Relaxed structures: Pbcn FeAl3Si2(100) on Ccce AuSn4(001)

2 cells of FeAl3Si2(100) on 3 of AuSn4(001), with [01-1] along [310]; the film is strained by +4.4% and −1.9% in the plane and −0.4% along its normal. The learned potential PET-MAD placed the film on the substrate, for up to three pairs of terminations. DFT then relaxed up to 6 Å on each side of the interface, with the rest of the substrate held and the rest of the film rigid, and the same atoms of each slab alone.

The interface (48 Al, 12 Au, 16 Fe, 32 Si and 48 Sn atoms), relaxed in r2SCAN+rVV10:
156
Lattice="9.7989 5.9015 0 -9.7989 5.9015 0 0 0 38.4" pbc="T T F"
Sn -1.249 1.385 7.306
Sn -2.001 4.513 7.315
Sn 4.531 4.513 7.315
Sn -4.515 7.287 7.306
Sn 2.018 7.287 7.306
Sn 1.265 10.415 7.315
Au -6.528 5.909 8.528
Au 0.005 5.909 8.528
Au 6.537 5.909 8.528
Sn 1.023 1.556 9.223
Sn -4.283 4.354 9.222
Sn 2.25 4.354 9.222
Sn -2.243 7.458 9.223
Sn 4.289 7.458 9.223
Sn -1.017 10.255 9.222
Sn -2.091 1.577 10.491
Sn -1.173 4.329 10.482
Sn 5.359 4.329 10.482
Sn -5.357 7.479 10.491
Sn 1.175 7.479 10.491
Sn 2.093 10.23 10.482
Au 0 0.001 11.506
Au -3.266 5.902 11.506
Au 3.266 5.902 11.506
Sn 2.198 1.545 12.574
Sn -5.464 4.356 12.574
Sn 1.068 4.356 12.574
Sn -1.068 7.447 12.574
Sn 5.464 7.447 12.574
Sn -2.198 10.258 12.574
Sn -1.068 1.545 13.67
Sn -2.198 4.356 13.67
Sn 4.335 4.356 13.67
Sn -4.335 7.447 13.67
Sn 2.198 7.447 13.67
Sn 1.068 10.258 13.67
Au 0.023 5.928 14.741
Au -6.667 5.917 14.842
Au 6.626 5.88 14.754
Sn 4.44 7.459 15.694
Sn 2.14 4.3 15.805
Sn -4.452 4.414 15.768
Sn 0.937 1.58 15.868
Sn -2.107 7.466 15.864
Sn -0.989 10.278 15.851
Sn 1.387 7.793 16.696
Sn -1.179 4.316 16.759
Sn -5.329 7.48 16.766
Sn 5.614 4.304 16.878
Sn -2.541 1.651 17.253
Sn -7.599 4.78 17.587
Au 3.474 5.756 17.795
Au -0.219 0.272 18.083
Au -3.337 6.106 18.144
Sn -4.816 3.533 18.8
Sn -1.92 9.879 18.899
Sn 2.686 2.264 18.987
Sn 0.115 7.428 19.212
Sn 0.523 4.473 19.285
Al -2.147 4.307 19.506
Al 2.973 7.451 19.507
Sn 5.749 6.37 19.98
Si -1.329 1.268 20.15
Si 3.181 4.878 20.245
Si -6.784 4.857 20.33
Al -4.853 6.815 20.274
Si -2.239 6.955 20.338
Al 0.392 11.069 20.387
Al 1.51 8.863 21.221
Al -3.528 8.954 21.168
Fe -0.971 8.953 21.191
Fe 3.855 2.944 21.279
Fe -0.982 3.151 21.294
Fe 3.951 8.826 21.253
Al -3.427 2.942 21.371
Al 1.423 3.111 21.43
Al 7.838 5.177 21.975
Al -6.985 6.76 22.039
Al -2.004 5.21 22.096
Al 2.915 6.729 22.088
Si 0.001 1.124 22.231
Si 4.865 4.851 22.243
Si -4.906 4.962 22.164
Si 0.014 7.307 22.554
Si -4.961 7.894 23.232
Si 0.008 9.911 23.192
Si -0.053 4.069 23.292
Si 4.859 7.916 23.273
Al 2.87 9.712 23.335
Al -2.009 2.247 23.418
Al -2.212 8.189 23.374
Al 2.859 3.786 23.454
Al -8.296 5.944 24.233
Fe -5.867 5.891 24.176
Al -3.422 5.941 24.222
Fe 3.982 5.885 24.163
Al 6.421 5.956 24.191
Fe 8.858 6.025 24.156
Fe -0.964 6.067 24.193
Al 1.522 5.969 24.253
Al 0.148 2.243 25.08
Al -4.77 3.79 25.076
Al 5.054 3.781 25.08
Al 0.118 8.162 25.085
Si 3.013 1.984 25.207
Si -1.9 4.039 25.222
Si 3.013 7.909 25.191
Si -1.903 9.932 25.184
Si -6.774 4.936 26.215
Si 3.025 4.936 26.215
Si -1.867 6.99 26.211
Si 7.932 6.99 26.211
Al 0.119 5.196 26.378
Al -4.781 6.729 26.376
Al 5.018 6.729 26.376
Al 0.119 11.098 26.378
Fe 3.935 2.919 27.196
Al -3.409 3.008 27.234
Al 1.491 3.009 27.226
Fe -0.964 3.103 27.195
Fe 3.935 8.821 27.196
Al -3.409 8.909 27.234
Al 1.491 8.91 27.226
Fe -0.964 9.005 27.195
Al -2.088 5.209 28.051
Al 7.71 5.209 28.051
Al -6.982 6.717 28.055
Al 2.817 6.717 28.055
Si -0.07 1.113 28.186
Si -4.968 4.909 28.188
Si 4.83 4.909 28.188
Si -0.07 7.015 28.186
Si -0.022 4.073 29.167
Si -4.921 7.851 29.178
Si 4.878 7.851 29.178
Si -0.022 9.975 29.167
Al -2.113 2.256 29.441
Al 2.786 3.766 29.426
Al -2.113 8.158 29.441
Al 2.786 9.668 29.426
Fe -5.844 5.864 30.081
Fe 3.955 5.864 30.081
Fe -0.944 6.058 30.077
Fe 8.854 6.058 30.077
Al -3.396 5.917 30.338
Al 6.403 5.917 30.338
Al -8.299 5.993 30.332
Al 1.5 5.993 30.332
Al -0.053 2.154 31.067
Al -4.986 3.868 31.081
Al 4.812 3.868 31.081
Si -6.415 7.771 31.132
Si 3.384 7.771 31.132
Al -0.053 8.055 31.067
Si -1.473 4.155 31.151
Si -1.473 10.057 31.151

The strained slab of Pbcn FeAl3Si2(100) alone (48 Al, 16 Fe and 32 Si atoms), relaxed in r2SCAN+rVV10:
96
Lattice="9.7989 5.9015 0 -9.7989 5.9015 0 0 0 24" pbc="T T F"
Si -1.373 1.223 6.513
Si -6.432 4.808 6.509
Si 3.38 4.808 6.507
Al -5.087 6.85 6.501
Al 4.724 6.849 6.504
Si -1.379 7.127 6.511
Al 0.06 5.142 6.629
Al 0.088 11.051 6.647
Al 1.513 3.001 7.346
Al 1.514 8.89 7.343
Al -3.398 2.968 7.356
Al -3.399 8.865 7.357
Fe 3.929 2.904 7.618
Fe -0.947 3.148 7.621
Fe 3.929 8.806 7.617
Fe -0.944 9.049 7.62
Al -2.132 5.254 8.177
Al 7.669 5.252 8.172
Al -7.023 6.702 8.277
Al 2.78 6.697 8.274
Si 0.01 1.156 8.54
Si -4.917 4.918 8.466
Si 4.885 4.917 8.468
Si 0.009 7.051 8.534
Si -0.125 4.103 9.522
Si -5.01 7.876 9.526
Si 4.789 7.876 9.526
Si -0.126 10.005 9.522
Al -2.072 2.271 9.64
Al 2.836 3.79 9.635
Al -2.068 8.172 9.639
Al 2.836 9.691 9.634
Al -3.412 5.979 10.447
Al 6.387 5.977 10.445
Fe -5.863 5.867 10.505
Fe 3.937 5.867 10.505
Al -8.311 5.96 10.492
Al 1.489 5.961 10.489
Fe -0.968 6.096 10.509
Fe 8.83 6.096 10.51
Al 0.13 2.273 11.34
Al -4.771 3.788 11.342
Al 5.028 3.788 11.342
Al 0.131 8.175 11.34
Si 3.053 1.979 11.479
Si -1.848 4.08 11.479
Si 3.054 7.881 11.478
Si -1.847 9.982 11.479
Si -6.761 4.952 12.507
Si 3.038 4.952 12.507
Si -1.853 7.005 12.503
Si 7.946 7.005 12.503
Al 0.133 5.212 12.671
Al -4.767 6.744 12.668
Al 5.032 6.744 12.668
Al 0.133 11.113 12.671
Fe 3.949 2.935 13.488
Al -3.396 3.023 13.526
Al 1.504 3.025 13.519
Fe -0.951 3.119 13.487
Fe 3.949 8.836 13.488
Al -3.396 8.925 13.526
Al 1.504 8.926 13.519
Fe -0.951 9.02 13.487
Al -2.075 5.225 14.344
Al 7.724 5.225 14.344
Al -6.968 6.732 14.347
Al 2.831 6.732 14.347
Si -0.056 1.129 14.479
Si -4.955 4.925 14.48
Si 4.844 4.925 14.48
Si -0.056 7.03 14.479
Si -0.009 4.089 15.46
Si -4.907 7.866 15.47
Si 4.892 7.866 15.47
Si -0.009 9.99 15.46
Al -2.099 2.272 15.733
Al 2.8 3.782 15.719
Al -2.099 8.173 15.733
Al 2.8 9.683 15.719
Fe -5.831 5.88 16.373
Fe 3.968 5.88 16.373
Fe -0.931 6.074 16.369
Fe 8.868 6.074 16.369
Al -3.382 5.932 16.631
Al 6.416 5.932 16.631
Al -8.285 6.008 16.624
Al 1.514 6.008 16.624
Al -0.039 2.17 17.359
Al -4.973 3.884 17.374
Al 4.826 3.884 17.374
Si -1.459 4.171 17.444
Si -6.402 7.786 17.424
Si 3.397 7.786 17.424
Al -0.039 8.071 17.359
Si -1.459 10.072 17.444
